Relaxed point defects in Mg2Ge (Fm-3m)

Each is one defect in a periodic cell, named by the atoms that it adds and removes. Nearby atoms may have rearranged, and its site needn't be the most stable one. Unless it was free, the lattice is the bulk crystal's, which may come from another functional.

One interstitial Mg atom (Ge27Mg55), relaxed in r2SCAN with the lattice free:
82
Lattice="9.5702 0 -9.5702 -9.5702 -9.5702 0 0 9.5702 -9.5702" pbc="T T T"
Mg 4.791 4.805 -17.557
Mg 7.965 7.979 -17.557
Mg 1.526 1.674 -17.481
Ge 6.404 3.211 -15.943
Ge 9.559 6.366 -15.943
Mg -1.589 -1.585 -14.366
Mg -1.589 1.592 -14.366
Mg 1.608 4.789 -14.366
Mg 4.785 4.789 -14.366
Mg 7.982 4.789 -14.366
Mg 4.791 7.979 -14.383
Mg 1.602 -1.591 -14.35
Mg 1.602 1.598 -14.35
Mg 4.791 1.598 -14.35
Ge 0.008 0.004 -12.77
Ge 3.196 3.192 -12.77
Ge 9.559 3.211 -12.789
Ge 6.404 6.366 -12.789
Ge -6.374 0.004 -12.729
Mg -4.703 -1.667 -11.252
Mg -4.703 1.674 -11.252
Mg 1.526 7.903 -11.252
Mg -1.589 -4.782 -11.169
Mg 1.602 -4.765 -11.176
Mg -1.572 -1.591 -11.176
Mg 1.605 -1.588 -11.173
Mg 4.788 -1.588 -11.173
Mg -1.572 1.598 -11.176
Mg 1.605 1.595 -11.173
Mg 4.788 1.595 -11.173
Mg 7.965 1.598 -11.176
Mg -1.589 4.789 -11.169
Mg 1.602 4.772 -11.176
Mg 4.791 4.772 -11.176
Ge 0.008 -3.185 -9.581
Ge -6.374 -3.145 -9.581
Ge -9.522 0.004 -9.581
Mg -6.374 0.004 -9.581
Ge -3.226 0.004 -9.581
Ge 3.196 0.004 -9.581
Ge -6.374 3.152 -9.581
Ge 0.008 3.192 -9.581
Ge 6.385 3.192 -9.581
Mg -1.605 -7.972 -7.987
Mg -4.779 -4.798 -7.987
Mg -1.589 -4.782 -7.993
Mg 1.602 -4.765 -7.987
Mg -1.572 -1.591 -7.987
Mg 1.605 -1.588 -7.99
Mg 4.788 -1.588 -7.99
Mg -1.572 1.598 -7.987
Mg 1.605 1.595 -7.99
Mg 4.788 1.595 -7.99
Mg -1.589 4.789 -7.993
Mg 1.602 4.772 -7.987
Mg -8.044 -1.667 -7.91
Mg -4.703 -1.667 -7.91
Mg -4.703 1.674 -7.91
Ge -0.011 -6.359 -6.373
Ge -3.166 -3.204 -6.373
Ge 3.196 -3.185 -6.392
Ge -6.374 0.004 -6.433
Ge 0.008 0.004 -6.392
Ge 6.385 0.004 -6.392
Ge 3.196 3.192 -6.392
Mg -4.779 -7.972 -4.812
Mg -7.962 -4.782 -4.796
Mg -4.785 -4.782 -4.796
Mg -1.589 -4.782 -4.796
Mg -4.779 -1.591 -4.78
Mg -1.589 -1.585 -4.796
Mg 1.602 -1.591 -4.812
Mg -1.589 1.592 -4.796
Mg 1.602 1.598 -4.812
Ge -3.166 -6.359 -3.219
Ge -6.374 -3.185 -3.2
Ge -0.011 -3.204 -3.219
Ge -3.185 0.004 -3.2
Mg -8.044 -7.896 -1.682
Mg -4.779 -4.765 -1.606
Mg -1.605 -1.591 -1.606
Ge -3.185 -3.185 -0.011
